Relaxed structures: I-42d CuAlS2(101) on Fd-3m Ge(110)

3 cells of CuAlS2(101) on 4 of Ge(110), with [13-1] along [1-1-1]; the film is strained by +1.1% and −3.3% in the plane and +0.8% along its normal. The learned potential PET-MAD placed the film on the substrate, for up to three pairs of terminations. DFT then relaxed up to 6 Å on each side of the interface, with the rest of the substrate held and the rest of the film rigid, and the same atoms of each slab alone.

The interface (24 Al, 24 Cu, 88 Ge, 8 H and 48 S atoms), relaxed in r2SCAN+rVV10:
192
Lattice="8.0016 5.658 0 -8.0016 5.658 0 0 0 56" pbc="T T F"
H 0.011 1.942 7.576
H -6 5.136 7.572
H -1.999 5.136 7.572
H 2.001 5.136 7.572
H 6.002 5.136 7.572
H -3.99 7.6 7.576
H 0.011 7.6 7.576
H 4.012 7.6 7.576
Ge -3.997 2.852 8.818
Ge 0.004 2.852 8.818
Ge 4.005 2.852 8.818
Ge -1.997 4.229 8.818
Ge 2.004 4.229 8.818
Ge 0.004 8.509 8.818
Ge -1.997 9.887 8.818
Ge 2.004 9.887 8.818
Ge 0.004 1.418 10.789
Ge -5.998 5.659 10.789
Ge -1.997 5.659 10.789
Ge 2.004 5.659 10.789
Ge 6.005 5.659 10.789
Ge -3.997 7.076 10.789
Ge 0.004 7.076 10.789
Ge 4.005 7.076 10.789
Ge -3.999 2.829 12.792
Ge 0.002 2.829 12.792
Ge -5.999 4.246 12.791
Ge -1.998 4.246 12.791
Ge 2.003 4.246 12.791
Ge 6.004 4.246 12.791
Ge -3.999 8.487 12.792
Ge 0.002 8.487 12.792
Ge 0 1.414 14.792
Ge -6.001 5.658 14.792
Ge -2 5.658 14.792
Ge 2 5.658 14.792
Ge 6.001 5.658 14.792
Ge -4.001 7.072 14.792
Ge 0 7.073 14.792
Ge 4.001 7.072 14.792
Ge -4.001 2.829 16.793
Ge 0 2.829 16.793
Ge 4.001 2.829 16.793
Ge -6.001 4.244 16.793
Ge -2 4.244 16.793
Ge 2 4.244 16.793
Ge 6.001 4.244 16.793
Ge 0 8.487 16.793
Ge 0 1.414 18.793
Ge -6.001 5.658 18.793
Ge -2 5.658 18.793
Ge 2 5.658 18.793
Ge 6.001 5.658 18.793
Ge -4.001 7.072 18.793
Ge 0 7.073 18.793
Ge 4.001 7.072 18.793
Ge -4.001 2.829 20.793
Ge 0 2.829 20.793
Ge 4.001 2.829 20.793
Ge -6.001 4.244 20.793
Ge -2 4.244 20.793
Ge 2 4.244 20.793
Ge 6.001 4.244 20.793
Ge 0 8.487 20.793
Ge 0 1.414 22.794
Ge -6.001 5.658 22.794
Ge -2 5.658 22.794
Ge 2 5.658 22.794
Ge 6.001 5.658 22.794
Ge -4.001 7.072 22.794
Ge 0 7.073 22.794
Ge 4.001 7.072 22.794
Ge 4.024 2.865 24.748
Ge 0.008 2.835 24.793
Ge -2.021 4.183 24.757
Ge 2.01 4.24 24.789
Ge -6.006 4.258 24.817
Ge 6.008 4.294 24.844
Ge 3.97 8.442 24.845
Ge -0.01 8.513 24.783
Ge -2.021 5.62 26.709
Ge -6.014 5.789 26.748
Ge -0.033 6.976 26.702
Ge -3.951 7.082 26.699
Ge 1.989 5.621 26.814
Ge 0.023 1.56 26.896
Ge 6.031 5.755 26.859
Ge 3.947 7.101 26.953
Ge 2.114 3.943 28.638
Ge -2.028 4.094 28.634
Ge -0.043 8.406 28.637
Ge 1.923 9.848 28.594
Ge -3.805 8.365 28.728
Ge 6.032 4.289 28.862
Ge 3.884 8.445 29.051
Ge -0.101 2.664 29.155
Cu 6.934 6.252 30.196
Cu 1.336 7.176 30.178
S -7.09 5.18 30.535
Cu -3.755 6.926 30.516
S 2.695 5.428 30.562
S -2.45 5.207 30.708
Cu 1.334 3.61 31.013
Cu -0.908 9.384 31.051
Cu -3.672 3.318 31.374
S 5.687 7.233 31.856
S 0.136 7.532 32.065
S -5.196 7.614 32.05
Al 4.134 5.652 32.314
Al -6.242 5.697 32.511
Al -1.123 5.704 32.451
S 5.566 3.993 32.903
S 0.189 3.961 32.999
S -5.005 3.914 33.103
Al -1.053 2.177 33.628
Al 1.604 7.915 33.719
Al -3.712 7.976 33.685
S 0.311 0.485 34.196
S -2.418 6.217 34.228
S 2.949 6.18 34.185
Cu 1.536 4.478 34.791
Cu -1.161 10.129 34.766
Cu -3.707 4.457 34.893
S -2.321 2.73 35.417
S 2.971 2.794 35.449
S 0.288 8.449 35.458
Cu -6.424 6.698 36.021
Cu -1.089 6.698 36.021
Cu 4.245 6.698 36.021
S -5.039 4.994 36.654
S 0.295 4.994 36.654
S 5.63 4.994 36.654
Al -1.066 3.3 37.2
Al 4.269 3.3 37.2
Al 1.601 8.958 37.2
S 0.266 1.595 37.805
S -2.402 7.254 37.805
S 2.933 7.254 37.805
Al -3.735 5.55 38.41
Al 1.599 5.55 38.41
Al 6.934 5.55 38.41
S -2.371 3.856 38.957
S 2.963 3.856 38.957
S 0.296 9.514 38.957
Cu 1.576 2.155 39.589
Cu -1.091 7.813 39.589
Cu 4.244 7.813 39.589
S -5.021 6.104 40.181
S 0.313 6.104 40.181
S 5.648 6.104 40.181
Cu -1.089 4.397 40.771
Cu 4.245 4.397 40.771
Cu 1.578 10.055 40.771
S 0.295 2.694 41.404
S -2.372 8.352 41.404
S 2.962 8.352 41.404
Al -1.066 0.999 41.949
Al -3.733 6.657 41.949
Al 1.601 6.657 41.949
S -2.402 4.953 42.555
S 2.933 4.953 42.555
S 0.266 10.611 42.555
Al -3.735 3.249 43.16
Al 1.599 3.249 43.16
Al -1.068 8.907 43.16
S -5.061 7.188 43.694
S 0.273 7.188 43.694
S 5.608 7.188 43.694
Cu -6.382 5.455 44.4
Cu -1.048 5.455 44.4
Cu 4.286 5.455 44.4
S -5.024 3.705 44.939
S 0.31 3.705 44.939
S -2.357 9.363 44.939
Cu -1.237 2.063 45.582
Cu -3.904 7.721 45.582
Cu 1.43 7.721 45.582
S 0.18 0.328 46.08
S -2.487 5.986 46.08
S 2.848 5.986 46.08
Al -3.751 4.205 46.77
Al 1.583 4.205 46.77
Al -1.084 9.863 46.77
Al -5.996 6.332 47.271
Al -0.662 6.332 47.271
Al 4.673 6.332 47.271
S -2.365 2.618 47.472
S 2.969 2.618 47.472
S 0.302 8.276 47.472
S -5.083 4.77 48.427
S 0.252 4.77 48.427
S 5.586 4.77 48.427

The strained slab of I-42d CuAlS2(101) alone (24 Al, 24 Cu and 48 S atoms), relaxed in r2SCAN+rVV10:
96
Lattice="8.0016 5.658 0 -8.0016 5.658 0 0 0 32" pbc="T T F"
S -2.051 5.115 6.977
S 3.283 5.115 6.977
S 0.616 10.773 6.977
Cu -0.961 0.739 7.541
Cu -3.628 6.397 7.541
Cu 1.706 6.397 7.541
Cu -3.447 3.888 8.213
Cu 1.888 3.888 8.213
Cu -0.779 9.546 8.213
S -2.491 1.829 8.548
S -5.158 7.487 8.548
S 0.176 7.487 8.548
Al -6.501 5.681 8.934
Al -1.167 5.681 8.934
Al 4.167 5.681 8.934
S -5.134 4.01 9.652
S 0.2 4.01 9.651
S 5.535 4.01 9.652
Al -1.069 2.249 10.268
Al -3.737 7.907 10.268
Al 1.598 7.907 10.268
S 0.296 0.558 10.801
S -2.371 6.216 10.801
S 2.963 6.216 10.801
Cu -3.758 4.502 11.411
Cu 1.577 4.502 11.411
Cu -1.091 10.16 11.411
S -2.357 2.792 12.033
S 2.978 2.792 12.033
S 0.31 8.45 12.033
Cu -6.42 6.717 12.615
Cu -1.085 6.717 12.615
Cu 4.249 6.717 12.615
S -5.035 5.013 13.249
S 0.299 5.013 13.249
S 5.634 5.013 13.249
Al -1.062 3.319 13.794
Al 4.273 3.319 13.794
Al 1.605 8.977 13.794
S 0.27 1.615 14.4
S -2.398 7.272 14.4
S 2.937 7.272 14.4
Al -3.731 5.569 15.004
Al 1.603 5.569 15.004
Al 6.938 5.569 15.004
S -2.367 3.874 15.551
S 2.967 3.874 15.551
S 0.3 9.533 15.551
Cu 1.58 2.174 16.183
Cu -1.087 7.832 16.183
Cu 4.248 7.832 16.183
S -5.017 6.123 16.775
S 0.317 6.123 16.775
S 5.652 6.123 16.775
Cu -1.085 4.416 17.365
Cu 4.249 4.416 17.365
Cu 1.582 10.074 17.365
S 0.299 2.713 17.999
S -2.368 8.371 17.999
S 2.966 8.371 17.999
Al -1.062 1.018 18.544
Al -3.729 6.676 18.544
Al 1.605 6.676 18.544
S -2.397 4.972 19.15
S 2.937 4.972 19.15
S 0.27 10.63 19.15
Al -3.731 3.268 19.754
Al 1.603 3.268 19.754
Al -1.064 8.926 19.754
S -5.057 7.207 20.289
S 0.277 7.207 20.289
S 5.612 7.207 20.289
Cu -6.378 5.474 20.994
Cu -1.044 5.474 20.994
Cu 4.29 5.474 20.994
S -5.02 3.724 21.533
S 0.314 3.724 21.533
S -2.353 9.382 21.533
Cu -1.233 2.082 22.176
Cu -3.9 7.74 22.176
Cu 1.434 7.74 22.176
S 0.184 0.347 22.674
S -2.483 6.005 22.674
S 2.852 6.005 22.674
Al -3.747 4.224 23.365
Al 1.588 4.224 23.365
Al -1.08 9.882 23.365
Al -5.992 6.351 23.866
Al -0.658 6.351 23.866
Al 4.677 6.351 23.866
S -2.361 2.637 24.067
S 2.974 2.637 24.067
S 0.306 8.295 24.067
S -5.079 4.789 25.021
S 0.256 4.789 25.021
S 5.59 4.789 25.021

The interface (24 Al, 24 Cu, 88 Ge, 8 H and 48 S atoms), relaxed in r2SCAN+rVV10:
192
Lattice="8.0016 5.658 0 -8.0016 5.658 0 0 0 56" pbc="T T F"
H 0.011 1.942 7.474
H -6 5.136 7.47
H -1.999 5.136 7.47
H 2.001 5.136 7.47
H 6.002 5.136 7.47
H -3.99 7.6 7.474
H 0.011 7.6 7.474
H 4.012 7.6 7.474
Ge -3.997 2.852 8.716
Ge 0.004 2.852 8.716
Ge 4.005 2.852 8.716
Ge -1.997 4.229 8.716
Ge 2.004 4.229 8.716
Ge 0.004 8.509 8.716
Ge -1.997 9.887 8.716
Ge 2.004 9.887 8.716
Ge 0.004 1.418 10.687
Ge -5.998 5.659 10.688
Ge -1.997 5.659 10.688
Ge 2.004 5.659 10.688
Ge 6.005 5.659 10.688
Ge -3.997 7.076 10.687
Ge 0.004 7.076 10.687
Ge 4.005 7.076 10.687
Ge -3.999 2.829 12.69
Ge 0.002 2.829 12.69
Ge -5.999 4.246 12.689
Ge -1.998 4.246 12.689
Ge 2.003 4.246 12.689
Ge 6.004 4.246 12.689
Ge -3.999 8.487 12.69
Ge 0.002 8.487 12.69
Ge 0 1.414 14.691
Ge -6.001 5.658 14.691
Ge -2 5.658 14.691
Ge 2 5.658 14.691
Ge 6.001 5.658 14.691
Ge -4.001 7.072 14.691
Ge 0 7.073 14.691
Ge 4.001 7.072 14.691
Ge -4.001 2.829 16.691
Ge 0 2.829 16.691
Ge 4.001 2.829 16.691
Ge -6.001 4.244 16.691
Ge -2 4.244 16.691
Ge 2 4.244 16.691
Ge 6.001 4.244 16.691
Ge 0 8.487 16.691
Ge 0 1.414 18.691
Ge -6.001 5.658 18.691
Ge -2 5.658 18.691
Ge 2 5.658 18.691
Ge 6.001 5.658 18.691
Ge -4.001 7.072 18.691
Ge 0 7.073 18.691
Ge 4.001 7.072 18.691
Ge -4.001 2.829 20.692
Ge 0 2.829 20.692
Ge 4.001 2.829 20.692
Ge -6.001 4.244 20.692
Ge -2 4.244 20.692
Ge 2 4.244 20.692
Ge 6.001 4.244 20.692
Ge 0 8.487 20.692
Ge 0 1.414 22.692
Ge -6.001 5.658 22.692
Ge -2 5.658 22.692
Ge 2 5.658 22.692
Ge 6.001 5.658 22.692
Ge -4.001 7.072 22.692
Ge 0 7.073 22.692
Ge 4.001 7.072 22.692
Ge -0.009 2.838 24.669
Ge 3.999 2.831 24.691
Ge -3.99 2.855 24.672
Ge 1.986 4.24 24.676
Ge -5.986 4.255 24.72
Ge -1.985 4.286 24.71
Ge -1.996 9.866 24.66
Ge 0.018 8.476 24.761
Ge 0.021 1.335 26.591
Ge 5.981 5.678 26.579
Ge 3.955 7.02 26.613
Ge 1.965 5.611 26.694
Ge -5.921 5.696 26.709
Ge -3.907 7.09 26.701
Ge -1.977 5.559 26.81
Ge -0.003 7.091 26.869
Ge -0.119 2.824 28.463
Ge -3.972 2.881 28.488
Ge 4.047 2.971 28.645
Ge 1.854 4.218 28.714
Ge 5.943 4.518 28.703
Ge 0.081 8.921 28.709
Ge -5.762 4.491 28.852
Ge -1.954 4.332 29.024
S 0.086 1.438 30.41
S -3.126 7.157 30.366
S 2.879 7.253 30.406
Al 1.567 5.433 30.845
Al -4.468 5.357 30.943
Al 6.525 5.495 30.893
S -0.2 9.3 31.444
S 2.646 3.748 31.834
S -2.932 3.897 31.78
Al -1.582 7.63 32.041
Al 1.231 2.118 32.263
Al 3.967 7.727 32.294
S -0.058 5.989 32.425
S 5.327 5.978 32.747
S -5.602 5.934 32.805
Cu 1.108 9.757 33.279
Cu -1.364 4.368 33.384
Cu 4.018 4.266 33.55
S -2.715 8.088 33.944
S -0.118 2.565 34.002
S 2.544 8.099 33.997
Cu 1.032 6.392 34.436
Cu -4.191 6.426 34.524
Cu 6.576 6.453 34.599
S -2.781 4.74 35.188
S 2.533 4.77 35.203
S -0.102 10.351 35.161
Al -4.135 3.022 35.734
Al -1.466 8.662 35.732
Al 1.218 3.036 35.751
S -5.478 6.957 36.34
S -0.143 6.957 36.34
S 5.191 6.957 36.34
Al -6.811 5.253 36.944
Al -1.476 5.253 36.944
Al 3.858 5.253 36.944
S -0.113 3.559 37.491
S -2.78 9.217 37.491
S 2.555 9.217 37.491
Cu -1.5 1.858 38.123
Cu -4.167 7.516 38.123
Cu 1.168 7.516 38.123
S -0.096 0.149 38.715
S -2.763 5.807 38.715
S 2.572 5.807 38.715
Cu -4.165 4.1 39.305
Cu 1.169 4.1 39.305
Cu -1.498 9.758 39.305
S -2.781 2.397 39.939
S 2.554 2.397 39.939
S -0.114 8.055 39.939
Al -6.809 6.36 40.484
Al -1.474 6.36 40.484
Al 3.86 6.36 40.484
S -5.478 4.656 41.09
S -0.143 4.656 41.09
S 5.191 4.656 41.09
Al -1.476 2.953 41.694
Al 3.858 2.953 41.694
Al 1.191 8.611 41.694
S -0.113 1.258 42.241
S -2.78 6.916 42.241
S 2.555 6.916 42.241
Cu -4.167 5.215 42.873
Cu 1.168 5.215 42.873
Cu 6.502 5.215 42.873
S -2.763 3.507 43.465
S 2.572 3.507 43.465
S -0.096 9.165 43.465
Cu 1.167 1.796 44.062
Cu -1.5 7.454 44.062
Cu 3.834 7.454 44.062
S -5.446 5.741 44.681
S -0.112 5.741 44.681
S 5.223 5.741 44.681
Al -1.462 4.042 45.226
Al 3.872 4.042 45.226
Al 1.205 9.7 45.226
S -0.195 2.281 45.833
S -2.862 7.939 45.833
S 2.472 7.939 45.833
Al -4.236 6.271 46.554
Al 1.098 6.271 46.554
Al 6.433 6.271 46.554
S -2.902 4.453 46.927
S 2.433 4.453 46.927
S -0.235 10.111 46.927
Cu 1.511 2.393 47.266
Cu -1.157 8.051 47.266
Cu 4.178 8.051 47.266
Cu -6.698 5.55 47.899
Cu -1.363 5.55 47.899
Cu 3.971 5.55 47.899
S -5.126 6.815 48.514
S 0.209 6.815 48.514
S 5.543 6.815 48.514

The strained slab of I-42d CuAlS2(101) alone (24 Al, 24 Cu and 48 S atoms), relaxed in r2SCAN+rVV10:
96
Lattice="8.0016 5.658 0 -8.0016 5.658 0 0 0 32" pbc="T T F"
S -0.13 1.498 6.947
S -2.797 7.157 6.947
S 2.537 7.157 6.947
S -2.746 3.653 7.948
S 2.589 3.653 7.948
S -0.079 9.31 7.948
Al -3.736 5.593 8.082
Al 1.599 5.592 8.082
Al 6.933 5.592 8.082
Al 1.192 2.058 8.616
Al -1.475 7.716 8.616
Al 3.86 7.716 8.616
S -5.54 5.932 9.304
S -0.206 5.932 9.304
S 5.128 5.932 9.304
Cu -1.574 4.165 9.834
Cu 3.76 4.165 9.834
Cu 1.093 9.823 9.834
S -0.063 2.528 10.463
S -2.73 8.187 10.463
S 2.604 8.186 10.463
Cu -4.13 6.457 11.009
Cu 1.205 6.457 11.009
Cu 6.539 6.457 11.009
S -2.776 4.729 11.702
S 2.558 4.729 11.702
S -0.109 10.387 11.702
Al -4.118 3.014 12.247
Al 1.216 3.014 12.247
Al -1.451 8.672 12.247
S -5.455 6.958 12.85
S -0.12 6.958 12.85
S 5.214 6.958 12.85
Al -6.788 5.255 13.454
Al -1.454 5.255 13.454
Al 3.881 5.255 13.454
S -0.089 3.56 14.001
S -2.757 9.218 14.001
S 2.578 9.218 14.001
Cu -1.477 1.859 14.633
Cu -4.144 7.517 14.633
Cu 1.191 7.517 14.633
S -0.073 0.151 15.225
S -2.74 5.809 15.225
S 2.595 5.809 15.225
Cu -4.142 4.102 15.815
Cu 1.192 4.102 15.815
Cu -1.475 9.76 15.815
S -2.758 2.398 16.448
S 2.577 2.398 16.448
S -0.091 8.056 16.448
Al -6.786 6.362 16.994
Al -1.452 6.362 16.994
Al 3.883 6.362 16.994
S -5.455 4.657 17.599
S -0.12 4.657 17.599
S 5.214 4.657 17.599
Al -1.453 2.954 18.204
Al 3.881 2.954 18.204
Al 1.214 8.612 18.204
S -0.09 1.259 18.751
S -2.757 6.917 18.751
S 2.578 6.917 18.751
Cu -4.144 5.216 19.383
Cu 1.191 5.216 19.383
Cu 6.525 5.217 19.383
S -2.74 3.508 19.974
S 2.595 3.508 19.974
S -0.073 9.166 19.974
Cu 1.19 1.798 20.572
Cu -1.477 7.456 20.572
Cu 3.857 7.456 20.572
S -5.423 5.742 21.19
S -0.089 5.742 21.19
S 5.246 5.742 21.19
Al -1.439 4.043 21.735
Al 3.895 4.043 21.735
Al 1.228 9.701 21.735
S -0.172 2.282 22.343
S -2.839 7.94 22.343
S 2.495 7.94 22.343
Al -4.213 6.272 23.064
Al 1.121 6.272 23.064
Al 6.455 6.272 23.064
S -2.879 4.455 23.437
S 2.455 4.455 23.437
S -0.212 10.113 23.437
Cu 1.534 2.395 23.776
Cu -1.134 8.053 23.776
Cu 4.201 8.053 23.776
Cu -6.675 5.551 24.408
Cu -1.34 5.551 24.408
Cu 3.994 5.551 24.408
S -5.103 6.817 25.024
S 0.232 6.817 25.024
S 5.566 6.817 25.024
